Relaxed structures from a DFT study of Zn at the coincidence interface of Ru(0001) with β-Si3N4(0001)

They can include metastable forms and reference structures, such as a clean host or a free molecule. Learned potentials proposed many of the starting structures, and made any amorphous part.

A periodic cell (Ru95Zn), relaxed in r2SCAN:
96
Lattice="10.8164 0 0 -5.4082 9.3673 0 0 0 12.787" pbc="T T T"
Zn -0.001 1.561 1.064
Ru 2.722 1.565 1.065
Ru 5.406 1.558 1.064
Ru 8.091 1.565 1.064
Ru -1.367 3.916 1.064
Ru 1.364 3.917 1.065
Ru 4.053 3.901 1.064
Ru 6.76 3.902 1.064
Ru -2.704 6.245 1.064
Ru -0.001 6.242 1.064
Ru 2.7 6.245 1.064
Ru 5.407 6.248 1.064
Ru -4.053 8.568 1.065
Ru -1.355 8.587 1.064
Ru 1.352 8.587 1.064
Ru 4.049 8.567 1.064
Ru 1.35 0.78 3.226
Ru 4.057 0.781 3.198
Ru 6.755 0.781 3.198
Ru 9.462 0.781 3.225
Ru -0.002 3.122 3.224
Ru 2.7 3.122 3.191
Ru 5.406 3.122 3.198
Ru 8.111 3.121 3.191
Ru -1.356 5.466 3.197
Ru 1.352 5.466 3.197
Ru 4.054 5.465 3.198
Ru 6.758 5.465 3.198
Ru -2.705 7.804 3.197
Ru -0.003 7.806 3.196
Ru 2.701 7.804 3.197
Ru 5.406 7.808 3.191
Ru -0.002 1.56 5.323
Ru 2.705 1.56 5.328
Ru 5.406 1.562 5.329
Ru 8.107 1.56 5.328
Ru -1.355 3.905 5.327
Ru 1.351 3.905 5.328
Ru 4.051 3.901 5.325
Ru 6.761 3.901 5.325
Ru -2.707 6.244 5.328
Ru -0.002 6.244 5.325
Ru 2.702 6.244 5.328
Ru 5.406 6.247 5.325
Ru -4.056 8.583 5.328
Ru -1.355 8.586 5.325
Ru 1.35 8.586 5.325
Ru 4.052 8.584 5.327
Ru 1.348 0.781 7.458
Ru 4.055 0.78 7.458
Ru 6.757 0.781 7.458
Ru 9.463 0.781 7.458
Ru -0.003 3.12 7.458
Ru 2.7 3.121 7.458
Ru 5.406 3.123 7.458
Ru 8.111 3.121 7.457
Ru -1.355 5.464 7.458
Ru 1.351 5.465 7.458
Ru 4.054 5.464 7.458
Ru 6.758 5.464 7.457
Ru -2.706 7.805 7.458
Ru -0.003 7.806 7.458
Ru 2.702 7.805 7.458
Ru 5.405 7.807 7.458
Ru -0.002 1.561 9.593
Ru 2.705 1.56 9.587
Ru 5.406 1.562 9.587
Ru 8.107 1.56 9.588
Ru -1.355 3.905 9.588
Ru 1.351 3.905 9.588
Ru 4.051 3.9 9.59
Ru 6.761 3.901 9.591
Ru -2.707 6.244 9.587
Ru -0.002 6.244 9.591
Ru 2.703 6.244 9.587
Ru 5.407 6.247 9.59
Ru -4.056 8.583 9.588
Ru -1.354 8.586 9.591
Ru 1.35 8.586 9.591
Ru 4.052 8.584 9.588
Ru 1.351 0.781 11.69
Ru 4.057 0.781 11.717
Ru 6.755 0.781 11.717
Ru 9.462 0.78 11.691
Ru -0.003 3.122 11.691
Ru 2.7 3.121 11.724
Ru 5.406 3.122 11.717
Ru 8.111 3.122 11.725
Ru -1.356 5.466 11.718
Ru 1.352 5.466 11.718
Ru 4.054 5.465 11.717
Ru 6.758 5.465 11.717
Ru -2.705 7.804 11.718
Ru -0.002 7.806 11.72
Ru 2.702 7.804 11.718
Ru 5.406 7.808 11.724

A periodic cell (Ru96Zn), relaxed in r2SCAN:
97
Lattice="10.8164 0 0 -5.4082 9.3673 0 0 0 12.787" pbc="T T T"
Ru -0.017 1.565 1.067
Ru 2.679 1.567 1.07
Ru 5.376 1.565 1.066
Ru 8.088 1.561 1.087
Ru -1.365 3.912 1.081
Ru 1.332 3.9 1.071
Ru 4.025 3.9 1.07
Ru 6.722 3.912 1.082
Ru -2.73 6.244 1.084
Ru -0.027 6.23 1.081
Ru 2.68 6.235 1.066
Ru 5.385 6.229 1.081
Ru -4.067 8.592 1.081
Ru -1.391 8.591 1.082
Ru 1.326 8.586 1.086
Ru 4.032 8.586 1.086
Ru 1.341 0.775 3.191
Ru 4.016 0.775 3.192
Ru 6.734 0.781 3.186
Ru 9.44 0.781 3.187
Ru -0.024 3.138 3.192
Ru 2.68 3.123 3.189
Ru 5.381 3.138 3.191
Ru 8.086 3.132 3.207
Ru -1.383 5.467 3.202
Ru 1.314 5.455 3.192
Ru 4.043 5.455 3.192
Ru 6.741 5.467 3.203
Ru -2.73 7.8 3.203
Ru -0.033 7.802 3.206
Ru 2.678 7.806 3.186
Ru 5.39 7.802 3.207
Ru 0.027 1.59 5.233
Ru 5.331 1.592 5.232
Ru 2.68 6.186 5.233
Ru 2.678 1.565 5.317
Ru 8.088 1.585 5.296
Ru -1.378 3.908 5.328
Ru 1.331 3.9 5.317
Ru 4.028 3.901 5.318
Ru 6.735 3.909 5.329
Ru -0.031 6.242 5.327
Ru 5.389 6.242 5.327
Ru -4.076 8.583 5.327
Ru -1.382 8.583 5.328
Ru 1.306 8.573 5.296
Ru 4.052 8.574 5.296
Ru -2.729 6.244 5.351
Ru 6.517 0.903 7.243
Ru 9.656 0.904 7.246
Ru 2.677 7.559 7.247
Ru 1.341 0.792 7.463
Ru 4.016 0.792 7.462
Ru -0.009 3.129 7.462
Ru 2.678 3.123 7.465
Ru 5.367 3.129 7.462
Ru 8.086 3.107 7.464
Ru 1.329 5.448 7.461
Ru 4.027 5.448 7.461
Ru -1.376 5.463 7.464
Ru 6.733 5.463 7.465
Ru -2.73 7.808 7.464
Ru -0.013 7.813 7.464
Ru 5.371 7.813 7.464
Zn 8.085 0.003 8.53
Ru -0.037 1.554 9.596
Ru 2.68 1.56 9.596
Ru 5.396 1.554 9.595
Ru -1.38 3.92 9.598
Ru 1.325 3.904 9.596
Ru 4.033 3.904 9.595
Ru 6.739 3.92 9.599
Ru -2.729 6.244 9.595
Ru -0.042 6.238 9.597
Ru 5.399 6.238 9.598
Ru 2.679 6.258 9.596
Ru -4.067 8.576 9.598
Ru -1.391 8.575 9.598
Ru 8.09 1.811 9.816
Ru 1.111 8.461 9.814
Ru 4.247 8.464 9.813
Ru 1.332 0.784 11.732
Ru 4.026 0.784 11.733
Ru -0.019 3.126 11.732
Ru 2.678 3.123 11.709
Ru 5.377 3.125 11.732
Ru -1.381 5.467 11.743
Ru 1.327 5.458 11.732
Ru 4.031 5.458 11.731
Ru 6.737 5.466 11.742
Ru -2.729 7.803 11.743
Ru 6.714 0.793 11.763
Ru 9.46 0.793 11.764
Ru 8.086 3.182 11.828
Ru -0.077 7.777 11.827
Ru 2.678 7.782 11.764
Ru 5.434 7.776 11.827

A periodic cell (N96Ru149Si72Zn), relaxed in r2SCAN with the first 67 atoms held:
318
Lattice="13.5215 0 0 -6.7608 11.71 0 0 0 24.551" pbc="T T T"
Ru 2.24 0.791 0.638
Ru 4.955 5.45 0.638
Ru -3.128 5.488 0.618
Ru -0.438 5.472 0.638
Ru 6.314 7.772 0.618
Ru -3.189 10.163 0.618
Ru 4.944 0.763 0.735
Ru -0.457 0.888 0.662
Ru -1.814 3.144 0.735
Ru 6.22 3.066 0.662
Ru 9.002 3.11 0.68
Ru 7.588 5.405 0.707
Ru -1.715 7.775 0.707
Ru 0.995 7.759 0.662
Ru 3.627 7.806 0.735
Ru -0.434 10.147 0.68
Ru -5.877 10.243 0.707
Ru 4.95 10.166 0.68
Ru 7.614 0.785 0.839
Ru 10.392 0.82 0.839
Ru 3.578 3.05 0.823
Ru 0.849 3.183 0.823
Ru 2.329 5.48 0.823
Ru -4.508 7.808 0.788
Ru 2.273 10.108 0.839
N 11.282 1.07 21.818
N 2.063 1.39 21.819
N 6.953 1.432 21.818
N 4.525 4.998 21.819
N 0.169 5.326 21.819
N 8.827 5.316 21.804
N -2.257 8.893 21.804
N 2.044 9.211 21.818
N 6.948 9.215 21.804
Si 9.543 3.704 21.879
Si -1.563 5.524 21.944
Si 5.563 6.399 21.944
Si 5.194 9.401 21.879
Si -1.219 10.318 21.879
Si -4.003 11.5 21.944
N 4.497 0.027 22.009
Si 5.221 1.648 21.953
Si -1.186 2.462 21.953
N -2.228 3.9 22.009
Si 2.723 7.603 21.953
N 4.488 7.787 22.009
N 9.013 0.001 23.216
Si 10.805 0.17 23.215
Si 7.971 1.469 23.215
N 8.974 2.833 23.203
N 2.252 3.904 23.213
Si 8.375 6.158 23.232
N -4.508 7.808 23.184
Si -2.761 8.08 23.232
Si 7.904 9.185 23.232
Si 1.502 10.075 23.215
N -0.181 10.261 23.203
N 4.724 10.329 23.203
Si 1.597 2.174 23.281
Si 4.079 4.202 23.281
Si 1.082 5.337 23.281
N -0.166 2.264 23.372
N 4.882 2.631 23.372
N -2.109 6.414 23.38
N 6.606 6.427 23.38
N 2.041 6.818 23.372
N -4.501 10.583 23.38
Ru 10.341 3.922 2.738
Ru 4.985 8.603 2.737
Ru -1.804 10.901 2.738
Ru 0.917 1.54 2.775
Ru 3.594 1.506 2.804
Ru 6.29 1.57 2.787
Ru 11.735 1.579 2.788
Ru -0.494 3.944 2.804
Ru 2.253 3.905 2.826
Ru 4.97 3.929 2.776
Ru 7.65 3.891 2.764
Ru -1.824 6.234 2.848
Ru 0.876 6.246 2.776
Ru 9.012 6.204 2.758
Ru 3.662 6.265 2.805
Ru 6.311 6.27 2.846
Ru -3.116 8.608 2.758
Ru -0.43 8.588 2.764
Ru 2.259 8.568 2.786
Ru 7.626 8.614 2.757
Ru -4.486 10.92 2.847
Ru 6.301 10.948 2.764
Ru 8.995 1.583 2.864
Ru 0.895 10.903 2.864
Ru 3.634 10.941 2.863
Ru 2.249 0.78 4.925
Ru 4.963 0.77 4.934
Ru 7.647 0.78 4.934
Ru 10.37 0.795 4.933
Ru 13.066 0.783 4.926
Ru 0.887 3.117 4.923
Ru 3.617 3.117 4.924
Ru 6.311 3.121 4.926
Ru 9.016 3.144 4.922
Ru 11.706 3.123 4.936
Ru -0.452 5.471 4.925
Ru 2.253 5.48 4.923
Ru 4.962 5.464 4.927
Ru 7.666 5.458 4.908
Ru 10.356 5.454 4.923
Ru -4.508 7.808 4.906
Ru -1.8 7.817 4.905
Ru 0.902 7.81 4.925
Ru 3.61 7.819 4.934
Ru 6.304 7.821 4.921
Ru -3.142 10.147 4.921
Ru -0.47 10.143 4.923
Ru 2.262 10.138 4.934
Ru 4.973 10.136 4.922
Ru 7.651 10.15 4.907
Ru 9.021 6.266 7.048
Ru -3.17 8.586 7.048
Ru 7.677 8.578 7.048
Ru 0.9 1.561 7.077
Ru 3.613 1.576 7.085
Ru 6.317 1.585 7.098
Ru 9.022 1.566 7.091
Ru 11.739 1.55 7.098
Ru -0.444 3.896 7.085
Ru 2.256 3.906 7.067
Ru 4.963 3.903 7.076
Ru 7.673 3.902 7.068
Ru 10.377 3.889 7.073
Ru 3.595 6.248 7.083
Ru 6.319 6.244 7.088
Ru -1.799 6.255 7.085
Ru 0.903 6.252 7.077
Ru -0.45 8.6 7.067
Ru 2.235 8.584 7.097
Ru 4.944 8.592 7.073
Ru -4.511 10.93 7.087
Ru -1.792 10.946 7.073
Ru 0.898 10.936 7.088
Ru 3.607 10.927 7.09
Ru 6.304 10.928 7.065
Ru 10.351 5.469 9.15
Ru 6.322 7.821 9.15
Ru -3.148 10.135 9.15
Ru -0.427 0.748 9.245
Ru 2.249 0.812 9.166
Ru 7.667 0.796 9.22
Ru 10.376 0.773 9.22
Ru 4.971 0.855 9.211
Ru -1.747 3.078 9.213
Ru 0.924 3.107 9.207
Ru 9.022 3.12 9.216
Ru 3.613 3.152 9.206
Ru 6.329 3.162 9.243
Ru 4.936 5.448 9.166
Ru -0.424 5.457 9.168
Ru 2.227 5.459 9.204
Ru 7.727 5.457 9.158
Ru -4.507 7.809 9.239
Ru 0.863 7.808 9.242
Ru 3.538 7.784 9.211
Ru -1.825 7.867 9.156
Ru 2.24 10.148 9.22
Ru 4.953 10.149 9.215
Ru 7.622 10.101 9.157
Ru -0.45 10.158 9.214
Ru -1.845 6.279 11.114
Ru 6.363 6.271 11.114
Ru -4.511 10.88 11.112
Ru 10.526 3.916 11.228
Ru 4.888 8.449 11.229
Ru -1.886 11.06 11.229
Ru 11.729 1.42 11.289
Ru 9.038 1.508 11.274
Ru 6.428 1.646 11.289
Ru 7.655 4.011 11.334
Ru 9.039 6.184 11.308
Ru -0.536 8.535 11.328
Ru -3.108 8.642 11.31
Ru 7.595 8.601 11.31
Ru 2.129 8.652 11.289
Ru 3.549 10.941 11.27
Ru 6.408 10.886 11.331
Ru 0.937 10.977 11.27
Ru 0.971 1.512 11.354
Ru 3.573 1.653 11.355
Ru -0.348 3.899 11.357
Zn 2.257 3.906 11.441
Ru 4.972 3.988 11.353
Ru 0.825 6.221 11.352
Ru 3.542 6.174 11.353
N 2.095 1.384 13.233
N 4.518 5.026 13.233
N 0.149 5.301 13.231
N 8.662 5.288 13.225
N -2.156 8.764 13.228
N 7.008 9.372 13.226
N 11.312 1.212 13.32
N 6.817 1.387 13.319
Si 5.104 1.553 13.329
Si -1.208 2.611 13.327
Si 9.374 3.727 13.304
Si -1.579 5.588 13.288
Si 5.626 6.38 13.287
Si 2.863 7.549 13.329
N 2.155 9.117 13.321
Si 5.3 9.535 13.305
Si -1.156 10.159 13.306
Si -4.049 11.455 13.288
N 11.139 3.977 13.357
N 4.633 7.881 13.357
N -2.253 11.565 13.358
N 9.013 0.001 14.55
N 2.253 3.905 14.538
Si 10.766 0.256 14.626
Si 7.917 1.391 14.626
Si 1.568 2.296 14.624
Si 3.989 4.115 14.624
Si 1.202 5.301 14.624
Si 8.277 6.207 14.641
N 9.012 7.807 14.579
Si -2.756 7.97 14.642
Si 7.996 9.245 14.641
Si 1.598 10.066 14.626
N -0.178 2.521 14.726
N 4.668 2.491 14.727
N 8.933 2.832 14.703
N -2.049 6.39 14.748
N 6.556 6.387 14.748
N 2.269 6.702 14.727
N -0.158 10.225 14.703
N 4.745 10.366 14.703
N -4.51 10.646 14.748
N 4.518 0.002 16.112
N 11.268 1.057 16.113
N 2.021 1.43 16.102
N 6.972 1.425 16.113
Si 5.221 1.623 16.144
Si -1.207 2.475 16.143
Si 9.497 3.712 16.115
N 11.262 3.894 16.112
N 4.511 4.941 16.102
N 0.226 5.342 16.101
N 8.78 5.329 16.091
Si -1.536 5.509 16.146
Si 5.537 6.383 16.146
Si 2.744 7.615 16.144
N 4.5 7.817 16.112
N -2.245 8.845 16.092
N 2.041 9.231 16.114
N 6.983 9.249 16.091
Si 5.225 9.437 16.115
Si -1.203 10.274 16.116
Si -4.004 11.531 16.146
N 9.013 0.001 17.53
Si 10.771 0.195 17.538
Si 7.967 1.426 17.538
Si 1.538 2.288 17.541
N 2.253 3.904 17.528
Si 4.009 4.093 17.541
Si 1.21 5.331 17.541
Si 8.296 6.192 17.529
N -4.508 7.808 17.519
Si -2.75 7.994 17.529
Si 7.973 9.237 17.529
Si 1.542 10.092 17.538
N -0.221 2.46 17.582
N 4.74 2.484 17.582
N 8.995 2.867 17.553
N -2.017 6.382 17.58
N 6.533 6.364 17.579
N 2.238 6.769 17.582
N -0.22 10.262 17.553
N 4.744 10.294 17.552
N -4.519 10.678 17.58
N 4.504 0.003 19.029
N 11.286 1.036 18.981
N 2.016 1.423 18.985
N 6.981 1.452 18.981
Si 5.22 1.621 19.027
Si -1.209 2.477 19.026
Si 9.512 3.715 18.988
N -2.252 3.905 19.029
N 4.52 4.94 18.985
N 8.775 5.326 18.967
N 0.222 5.35 18.985
Si -1.538 5.521 19.023
Si 5.548 6.38 19.023
Si 2.747 7.616 19.027
N 4.505 7.805 19.029
N -2.24 8.842 18.968
N 2.013 9.225 18.981
N 6.983 9.255 18.967
Si 5.22 9.422 18.988
Si -1.213 10.286 18.988
Si -4.012 11.523 19.023
N 9.013 0.001 20.439
Si 10.776 0.181 20.407
Si 7.976 1.438 20.407
Si 1.538 2.287 20.419
N 9.018 2.867 20.419
N 2.252 3.905 20.444
Si 4.011 4.095 20.419
Si 1.209 5.332 20.419
Si 8.296 6.195 20.397
N -4.508 7.808 20.417
Si -2.753 7.993 20.397
Si 7.975 9.235 20.397
Si 1.528 10.094 20.408
N -0.231 10.281 20.419
N 4.732 10.274 20.419
N -0.217 2.463 20.471
N 4.736 2.486 20.471
N -2.03 6.382 20.467
N 6.54 6.375 20.467
N 2.239 6.764 20.471
N -4.513 10.666 20.467

A periodic cell (N96Ru149Si72Zn), relaxed in r2SCAN with the first 67 atoms held:
318
Lattice="13.5215 0 0 -6.7608 11.71 0 0 0 24.551" pbc="T T T"
Ru 2.24 0.791 0.638
Ru 4.955 5.45 0.638
Ru -3.128 5.488 0.618
Ru -0.438 5.472 0.638
Ru 6.314 7.772 0.618
Ru -3.189 10.163 0.618
Ru 4.944 0.763 0.735
Ru -0.457 0.888 0.662
Ru -1.814 3.144 0.735
Ru 6.22 3.066 0.662
Ru 9.002 3.11 0.68
Ru 7.588 5.405 0.707
Ru -1.715 7.775 0.707
Ru 0.995 7.759 0.662
Ru 3.627 7.806 0.735
Ru -0.434 10.147 0.68
Ru -5.877 10.243 0.707
Ru 4.95 10.166 0.68
Ru 7.614 0.785 0.839
Ru 10.392 0.82 0.839
Ru 3.578 3.05 0.823
Ru 0.849 3.183 0.823
Ru 2.329 5.48 0.823
Ru -4.508 7.808 0.788
Ru 2.273 10.108 0.839
N 11.282 1.07 21.818
N 2.063 1.39 21.819
N 6.953 1.432 21.818
N 4.525 4.998 21.819
N 0.169 5.326 21.819
N 8.827 5.316 21.804
N -2.257 8.893 21.804
N 2.044 9.211 21.818
N 6.948 9.215 21.804
Si 9.543 3.704 21.879
Si -1.563 5.524 21.944
Si 5.563 6.399 21.944
Si 5.194 9.401 21.879
Si -1.219 10.318 21.879
Si -4.003 11.5 21.944
N 4.497 0.027 22.009
Si 5.221 1.648 21.953
Si -1.186 2.462 21.953
N -2.228 3.9 22.009
Si 2.723 7.603 21.953
N 4.488 7.787 22.009
N 9.013 0.001 23.216
Si 10.805 0.17 23.215
Si 7.971 1.469 23.215
N 8.974 2.833 23.203
N 2.252 3.904 23.213
Si 8.375 6.158 23.232
N -4.508 7.808 23.184
Si -2.761 8.08 23.232
Si 7.904 9.185 23.232
Si 1.502 10.075 23.215
N -0.181 10.261 23.203
N 4.724 10.329 23.203
Si 1.597 2.174 23.281
Si 4.079 4.202 23.281
Si 1.082 5.337 23.281
N -0.166 2.264 23.372
N 4.882 2.631 23.372
N -2.109 6.414 23.38
N 6.606 6.427 23.38
N 2.041 6.818 23.372
N -4.501 10.583 23.38
Ru 10.341 3.923 2.736
Ru 4.985 8.602 2.734
Ru -1.804 10.902 2.737
Ru 0.914 1.542 2.781
Ru 3.596 1.511 2.808
Ru 6.291 1.57 2.789
Ru 11.738 1.582 2.784
Ru -0.493 3.941 2.809
Ru 2.254 3.906 2.82
Ru 4.967 3.927 2.78
Ru 7.65 3.892 2.762
Ru -1.826 6.238 2.844
Ru 0.879 6.248 2.781
Ru 9.012 6.205 2.757
Ru 3.656 6.268 2.81
Ru 6.312 6.273 2.843
Ru -3.116 8.61 2.757
Ru -0.432 8.589 2.763
Ru 2.259 8.567 2.784
Ru 7.625 8.615 2.757
Ru -4.488 10.918 2.845
Ru 6.301 10.95 2.759
Ru 8.993 1.585 2.86
Ru 0.894 10.905 2.86
Ru 3.632 10.941 2.871
Ru 2.248 0.78 4.912
Ru 4.959 0.775 4.936
Ru 7.645 0.783 4.942
Ru 10.369 0.797 4.929
Ru 13.065 0.787 4.936
Ru 0.886 3.119 4.927
Ru 3.615 3.117 4.929
Ru 6.308 3.123 4.928
Ru 9.014 3.15 4.921
Ru 11.706 3.127 4.934
Ru -0.454 5.473 4.909
Ru 2.251 5.483 4.929
Ru 4.96 5.468 4.912
Ru 7.666 5.461 4.905
Ru 10.354 5.457 4.923
Ru -4.51 7.811 4.906
Ru -1.801 7.82 4.905
Ru 0.9 7.807 4.927
Ru 3.607 7.82 4.946
Ru 6.303 7.819 4.92
Ru -3.145 10.148 4.923
Ru -0.473 10.143 4.924
Ru 2.26 10.138 4.931
Ru 4.972 10.137 4.92
Ru 7.652 10.152 4.906
Ru 2.254 3.91 7.046
Ru 9.017 6.267 7.046
Ru -3.172 8.591 7.047
Ru 0.896 1.572 7.1
Ru 3.607 1.586 7.096
Ru 6.314 1.587 7.098
Ru 9.013 1.574 7.074
Ru 11.74 1.562 7.078
Ru -0.436 3.896 7.096
Ru 4.951 3.905 7.09
Ru 7.67 3.908 7.067
Ru 10.372 3.895 7.079
Ru 3.585 6.248 7.101
Ru 6.316 6.246 7.082
Ru -1.8 6.26 7.081
Ru 0.908 6.251 7.094
Ru -0.453 8.602 7.076
Ru 2.237 8.579 7.079
Ru 4.941 8.59 7.065
Ru 7.674 8.582 7.054
Ru -4.515 10.931 7.086
Ru -1.793 10.947 7.075
Ru 0.89 10.941 7.073
Ru 3.604 10.93 7.094
Ru 6.308 10.935 7.056
Ru 6.316 7.82 9.146
Ru 2.247 0.808 9.163
Ru 7.668 0.796 9.212
Ru 10.371 0.774 9.158
Ru 4.957 0.857 9.212
Ru -1.749 3.091 9.211
Ru 9.02 3.118 9.207
Ru 6.323 3.166 9.243
Ru -0.428 5.462 9.163
Ru 4.938 5.456 9.163
Ru 7.72 5.462 9.156
Ru 10.349 5.479 9.15
Ru -4.511 7.813 9.237
Ru 3.532 7.799 9.226
Ru -1.83 7.871 9.154
Ru -3.15 10.144 9.156
Ru 7.615 10.105 9.161
Ru -0.439 10.16 9.215
Ru 2.245 10.158 9.171
Ru 4.951 10.158 9.168
Ru 13.077 0.748 9.257
Ru 0.901 3.096 9.267
Ru 3.634 3.142 9.268
Ru 2.221 5.487 9.271
Ru 0.859 7.81 9.254
Ru -1.842 6.285 11.114
Ru 6.355 6.278 11.112
Ru -4.524 10.882 11.113
Ru 10.499 3.92 11.221
Ru 4.906 8.475 11.237
Ru -1.849 11.039 11.219
Ru 11.695 1.418 11.288
Ru 9.035 1.535 11.254
Ru 6.425 1.644 11.286
Ru 2.255 3.905 11.264
Ru 7.713 3.978 11.312
Ru 9.032 6.192 11.311
Ru -3.117 8.643 11.309
Ru -0.558 8.558 11.339
Ru 7.596 8.596 11.312
Ru 2.123 8.687 11.289
Ru 6.396 10.873 11.341
Ru 0.92 10.998 11.268
Ru 0.974 1.505 11.362
Ru 3.565 1.663 11.394
Ru -0.354 3.88 11.382
Ru 4.969 3.989 11.356
Ru 0.824 6.228 11.363
Ru 3.548 6.171 11.375
Zn 3.626 10.873 11.354
N 2.108 1.384 13.225
N 4.514 5.016 13.223
N 0.159 5.293 13.223
N 8.68 5.281 13.231
N -2.151 8.762 13.228
N 7.025 9.356 13.235
N 11.323 1.215 13.328
N 6.817 1.377 13.316
Si 5.106 1.543 13.333
Si -1.197 2.605 13.33
Si 9.389 3.718 13.312
Si -1.574 5.587 13.283
Si 5.631 6.369 13.285
Si 2.85 7.542 13.327
N 2.112 9.082 13.336
Si 5.324 9.497 13.33
Si -1.152 10.158 13.317
Si -4.044 11.441 13.285
N 11.153 3.974 13.356
N 4.628 7.865 13.363
N -2.25 11.557 13.363
N 2.258 3.897 14.521
N 2.258 11.7 14.535
Si 10.771 0.251 14.623
Si 7.921 1.383 14.621
Si 1.576 2.289 14.622
Si 3.993 4.109 14.621
Si 1.207 5.294 14.623
Si 8.285 6.199 14.642
N -4.5 7.799 14.586
Si -2.747 7.965 14.643
Si 1.595 10.054 14.629
N -0.168 2.514 14.728
N 4.672 2.486 14.727
N 8.94 2.822 14.707
N -2.037 6.386 14.747
N 6.56 6.375 14.746
N 2.277 6.686 14.731
Si 8.008 9.236 14.651
N -0.159 10.227 14.714
N 4.746 10.354 14.7
N -4.506 10.644 14.751
N 4.521 -0.001 16.117
N 11.272 1.049 16.112
N 2.026 1.427 16.101
N 6.977 1.419 16.111
Si 5.226 1.619 16.145
Si -1.202 2.467 16.142
Si 9.501 3.705 16.119
N 11.267 3.888 16.111
N 4.515 4.935 16.098
N 0.23 5.333 16.1
N 8.785 5.323 16.094
Si -1.531 5.503 16.146
Si 5.54 6.377 16.145
Si 2.747 7.608 16.143
N 4.504 7.811 16.113
N -2.243 8.842 16.094
N 2.043 9.224 16.118
N 6.987 9.243 16.095
Si 5.226 9.431 16.12
Si -1.201 10.271 16.122
Si -3.999 11.528 16.148
Si 10.773 0.191 17.538
Si 7.97 1.422 17.538
Si 1.54 2.285 17.54
N 2.256 3.9 17.523
Si 4.013 4.09 17.539
Si 1.213 5.327 17.54
Si 8.299 6.188 17.53
N -4.506 7.804 17.521
Si -2.748 7.99 17.53
Si 7.976 9.233 17.533
Si 1.544 10.088 17.54
N 2.255 11.707 17.527
N -0.218 2.455 17.582
N 4.745 2.482 17.582
N 8.999 2.862 17.555
N -2.014 6.377 17.578
N 6.535 6.359 17.579
N 2.241 6.764 17.584
N -0.218 10.259 17.557
N 4.746 10.29 17.554
N -4.517 10.675 17.581
N 4.506 0.001 19.031
N 11.287 1.034 18.98
N 2.018 1.421 18.984
N 6.983 1.449 18.98
Si 5.222 1.618 19.027
Si -1.207 2.474 19.026
Si 9.514 3.713 18.99
N -2.25 3.902 19.029
N 4.521 4.938 18.983
N 0.224 5.347 18.984
N 8.777 5.323 18.969
Si -1.537 5.518 19.023
Si 5.549 6.377 19.023
Si 2.748 7.613 19.027
N 4.507 7.803 19.029
N -2.238 8.84 18.968
N 2.015 9.223 18.983
N 6.984 9.252 18.969
Si 5.221 9.419 18.99
Si -1.212 10.283 18.991
Si -4.01 11.521 19.025
N 9.014 0 20.439
Si 10.777 0.181 20.408
Si 7.976 1.436 20.408
Si 1.539 2.286 20.418
N 9.018 2.866 20.42
N 2.253 3.904 20.442
Si 4.011 4.094 20.418
Si 1.209 5.331 20.419
Si 8.297 6.194 20.397
N -4.507 7.807 20.418
Si -2.752 7.992 20.398
Si 7.976 9.234 20.399
Si 1.528 10.093 20.408
N -0.231 10.28 20.421
N 4.733 10.274 20.419
N -0.216 2.462 20.47
N 4.737 2.486 20.47
N -2.029 6.381 20.466
N 6.54 6.373 20.467
N 2.24 6.762 20.471
N -4.512 10.665 20.468
